Relaxed structures: P-3m1 CaCd2P2(0001) on P63/mmc SrIn2P2(0001)

1 cell of CaCd2P2(0001) on 1 of SrIn2P2(0001), with [1-210] along [11-20]; the film is strained by −4.0% and −4.0% in the plane and +2.9% along its normal. The learned potential PET-MAD placed the film on the substrate, for up to three pairs of terminations. DFT then relaxed up to 6 Å on each side of the interface, with the rest of the substrate held and the rest of the film rigid, and the same atoms of each slab alone.

The interface (4 Ca, 8 Cd, 6 In, 14 P and 3 Sr atoms), relaxed in r2SCAN+rVV10:
35
Lattice="4.1076 0 0 -2.0538 3.5573 0 0 0 67.2" pbc="T T F"
In 2.053 1.188 6.763
P 0 2.374 7.975
Sr 0 0.002 9.902
P 2.054 1.186 11.885
In 0 2.372 13.02
In 0 2.372 15.799
P 2.054 1.186 16.933
Sr 0 0 18.879
P 0 2.372 20.825
In 2.054 1.186 21.96
In 2.054 1.186 24.739
P 0 2.372 25.873
Sr 4.105 0.003 27.836
P 2.048 1.191 29.768
In -0.006 2.377 30.911
Cd 0.008 2.376 33.68
P 0.014 0.002 34.611
Ca 2.07 1.187 36.289
P 0.018 2.372 38.056
Cd -2.033 3.556 38.962
Cd 0.02 2.371 40.881
P -2.033 3.556 41.811
Ca 2.075 1.184 43.529
P 0.021 2.37 45.249
Cd -2.033 3.556 46.177
Cd 0.02 2.371 48.097
P -2.033 3.556 49.026
Ca 2.075 1.184 50.745
P 0.021 2.37 52.464
Cd -2.033 3.556 53.393
Cd 0.02 2.371 55.312
P -2.033 3.556 56.22
Ca 2.074 1.185 57.922
P 0.019 2.369 59.725
Cd -2.035 3.555 60.409

The strained slab of P-3m1 CaCd2P2(0001) alone (4 Ca, 8 Cd and 8 P atoms), relaxed in r2SCAN+rVV10:
20
Lattice="4.1076 0 0 -2.0538 3.5573 0 0 0 40.32" pbc="T T F"
Cd 0.008 2.383 6.871
P 0.008 0.011 7.567
Ca 2.062 1.197 9.354
P 0.008 2.383 11.066
Cd 0.009 0.011 11.985
Cd 0.008 2.384 13.904
P 0.008 0.012 14.834
Ca 2.062 1.197 16.552
P 0.009 2.383 18.272
Cd 0.009 0.011 19.2
Cd 0.008 2.384 21.12
P 0.008 0.012 22.049
Ca 2.062 1.197 23.768
P 0.009 2.383 25.487
Cd 0.009 0.011 26.416
Cd 0.008 2.384 28.335
P 0.008 0.012 29.243
Ca 2.062 1.197 30.945
P 0.006 2.381 32.748
Cd 0.007 0.011 33.432
